Relaxed structures: F-43m BN(110) on Cmcm MgTi2O5(001)

4 cells of BN(110) on 2 of MgTi2O5(001), with [1-10] along [1-10]; the film is strained by +1.9% and −3.6% in the plane and +0.9% along its normal. The learned potential PET-MAD placed the film on the substrate, for up to three pairs of terminations. DFT then relaxed up to 6 Å on each side of the interface, with the rest of the substrate held and the rest of the film rigid, and the same atoms of each slab alone.

The strained slab of F-43m BN(110) alone (44 B and 44 N atoms), relaxed in r2SCAN+rVV10:
88
Lattice="-1.8658 4.8526 0 -5.5974 -4.8526 0 0 0 25.92" pbc="T T F"
N -3.835 -3.294 6.51
N -4.769 -0.868 6.51
N -1.503 0.345 6.51
N -2.436 2.771 6.51
B -4.902 -2.308 6.728
B -1.636 -1.095 6.727
B -5.835 0.118 6.727
B -2.57 1.331 6.727
N -5.901 -2.679 7.792
N -2.636 -1.466 7.791
B -3.902 -0.552 7.765
N -6.834 -0.253 7.792
B -0.637 0.662 7.765
N -3.569 0.959 7.793
B -4.835 1.875 7.765
B -1.569 3.089 7.765
N -3.79 -3.283 9.1
B -5.071 -2.372 9.113
B -1.807 -1.159 9.113
N -4.723 -0.857 9.101
B -6.004 0.054 9.113
N -1.457 0.356 9.101
B -2.739 1.266 9.113
N -2.391 2.783 9.1
N -5.894 -2.677 10.383
N -2.629 -1.464 10.383
B -3.91 -0.555 10.383
N -6.827 -0.251 10.383
B -0.645 0.658 10.383
N -3.562 0.962 10.383
B -4.843 1.872 10.383
B -1.578 3.085 10.383
N -3.795 -3.284 11.671
B -5.077 -2.374 11.671
B -1.811 -1.161 11.671
N -4.728 -0.858 11.671
B -6.01 0.052 11.671
N -1.463 0.355 11.671
B -2.744 1.265 11.671
N -2.396 2.782 11.671
N -5.894 -2.677 12.959
N -2.629 -1.464 12.959
B -3.91 -0.555 12.958
N -6.827 -0.251 12.959
B -0.645 0.658 12.958
N -3.562 0.962 12.959
B -4.843 1.872 12.958
B -1.578 3.085 12.958
N -3.795 -3.284 14.246
B -5.077 -2.374 14.246
B -1.811 -1.161 14.246
N -4.728 -0.858 14.246
B -6.01 0.052 14.246
N -1.463 0.355 14.246
B -2.744 1.265 14.246
N -2.396 2.782 14.246
N -5.894 -2.677 15.534
N -2.629 -1.464 15.534
B -3.91 -0.555 15.534
N -6.827 -0.251 15.534
B -0.645 0.658 15.534
N -3.562 0.962 15.534
B -4.843 1.872 15.534
B -1.578 3.085 15.534
N -3.793 -3.284 16.817
B -5.073 -2.373 16.797
B -1.808 -1.16 16.797
N -4.726 -0.857 16.817
B -6.006 0.053 16.797
N -1.461 0.356 16.817
B -2.741 1.266 16.797
N -2.394 2.782 16.817
N -5.907 -2.681 18.122
N -2.642 -1.468 18.122
B -3.908 -0.554 18.143
N -6.84 -0.255 18.122
B -0.643 0.659 18.143
N -3.575 0.958 18.122
B -4.841 1.872 18.143
B -1.576 3.085 18.143
B -4.899 -2.309 19.179
B -1.634 -1.095 19.179
B -5.832 0.118 19.179
B -2.567 1.331 19.179
N -3.839 -3.296 19.404
N -4.772 -0.87 19.404
N -1.507 0.343 19.404
N -2.439 2.769 19.404

The interface (44 B, 8 Mg, 44 N, 40 O and 16 Ti atoms), relaxed in r2SCAN+rVV10:
152
Lattice="-1.8658 4.8526 0 -5.5974 -4.8526 0 0 0 48" pbc="T T F"
O -3.732 -0.426 7.454
O -1.867 4.427 7.454
O -3.731 -3.081 7.933
O -1.866 1.772 7.933
Ti -5.599 -3.632 8.103
Ti -3.733 1.22 8.103
Ti -3.733 -1.372 9.116
Ti -1.867 3.481 9.116
O -5.598 -1.822 9.194
O -3.732 3.031 9.194
O -5.599 -4.426 9.741
O -3.733 0.427 9.741
O -3.731 -2.109 11.047
O -1.865 2.743 11.047
Mg -5.598 -2.924 11.099
Mg -3.732 1.929 11.099
O -5.597 -4.396 12.424
O -3.732 0.456 12.424
O -5.597 -1.808 12.934
Ti -3.732 -1.293 12.89
O -3.732 3.044 12.934
Ti -1.866 3.56 12.89
Ti -5.597 -3.56 14.223
O -3.732 -3.044 14.179
Ti -3.732 1.293 14.223
O -1.866 1.808 14.179
O -3.732 -0.456 14.689
O -1.866 4.396 14.689
O -5.597 -2.737 16.048
Mg -3.732 -1.907 16.048
O -3.732 2.116 16.048
Mg -1.866 2.945 16.048
O -3.732 -0.456 17.408
O -1.866 4.396 17.408
Ti -5.597 -3.56 17.874
O -3.732 -3.044 17.918
Ti -3.732 1.293 17.874
O -1.866 1.808 17.918
O -5.597 -1.808 19.163
Ti -3.732 -1.293 19.207
O -3.732 3.044 19.163
Ti -1.866 3.56 19.207
O -5.597 -4.396 19.673
O -3.732 0.456 19.673
O -3.726 -2.097 21.044
Mg -3.726 1.903 21.046
O -1.87 2.727 21.017
Mg -5.602 -2.955 21.052
O -5.629 -4.413 22.405
O -3.682 0.486 22.437
Ti -3.744 -1.277 22.836
Ti -1.853 3.571 22.833
O -5.606 -1.812 22.89
O -3.724 3.066 22.943
O -3.751 -2.995 24.054
Ti -3.751 1.335 24.243
Ti -5.593 -3.631 24.287
O -1.855 1.748 24.305
O -1.764 4.309 24.622
O -3.867 -0.389 24.689
Mg -3.884 -1.942 25.808
Mg -2.104 3.019 25.997
O -5.276 -3.274 26.126
O -3.87 2.361 26.059
B -5.703 -3.672 27.545
B -4.292 2.269 27.62
N -2.183 4.491 27.611
N -3.613 -1.555 27.705
N -4.571 0.794 27.698
N -1.312 2.132 27.686
B -3.482 -0.119 27.924
B -6.712 -1.294 27.987
N -4.809 -3.382 28.899
B -4.459 -1.895 28.944
B -1.192 -0.669 28.899
N -2.451 0.259 28.927
B -5.408 0.561 28.933
B -2.14 1.781 28.934
N -3.406 2.671 28.904
N -5.731 -0.959 28.996
B -5.628 -3.693 30.211
N -3.641 -1.571 30.242
N -4.576 0.859 30.246
N -1.317 2.066 30.244
B -4.226 2.372 30.224
N -2.249 4.492 30.23
B -6.571 -1.273 30.278
B -3.297 -0.054 30.26
N -4.809 -3.389 31.521
B -4.46 -1.873 31.521
N -5.741 -0.963 31.521
B -1.195 -0.659 31.521
N -2.476 0.25 31.521
B -5.393 0.554 31.521
B -2.127 1.767 31.521
N -3.409 2.677 31.521
B -5.626 -3.692 32.808
N -3.642 -1.569 32.809
B -6.559 -1.266 32.808
B -3.294 -0.053 32.808
N -4.575 0.857 32.809
N -1.31 2.07 32.809
B -4.227 2.373 32.808
N -2.243 4.496 32.809
N -4.809 -3.389 34.096
B -4.46 -1.873 34.096
N -5.741 -0.963 34.096
B -1.195 -0.659 34.096
N -2.476 0.25 34.096
B -5.393 0.554 34.096
B -2.127 1.767 34.096
N -3.409 2.677 34.096
B -5.626 -3.692 35.384
N -3.642 -1.569 35.384
B -6.559 -1.266 35.384
B -3.294 -0.053 35.384
N -4.575 0.857 35.384
N -1.31 2.07 35.384
B -4.227 2.373 35.384
N -2.243 4.496 35.384
N -4.809 -3.389 36.672
B -4.46 -1.873 36.672
N -5.741 -0.963 36.672
B -1.195 -0.659 36.672
N -2.476 0.25 36.672
B -5.393 0.554 36.672
B -2.127 1.767 36.672
N -3.409 2.677 36.672
B -5.629 -3.693 37.935
B -6.562 -1.267 37.935
B -3.297 -0.054 37.935
B -4.23 2.372 37.935
N -3.644 -1.57 37.954
N -4.577 0.857 37.954
N -1.312 2.07 37.954
N -2.245 4.496 37.954
N -4.796 -3.385 39.26
B -4.462 -1.873 39.28
N -5.729 -0.959 39.26
B -1.197 -0.66 39.28
N -2.463 0.254 39.26
B -5.395 0.553 39.28
B -2.13 1.766 39.28
N -3.396 2.68 39.26
B -5.804 -3.758 40.317
B -6.736 -1.332 40.317
B -3.471 -0.118 40.317
B -4.404 2.308 40.317
N -3.599 -1.557 40.542
N -4.532 0.869 40.542
N -1.266 2.083 40.542
N -2.199 4.509 40.542
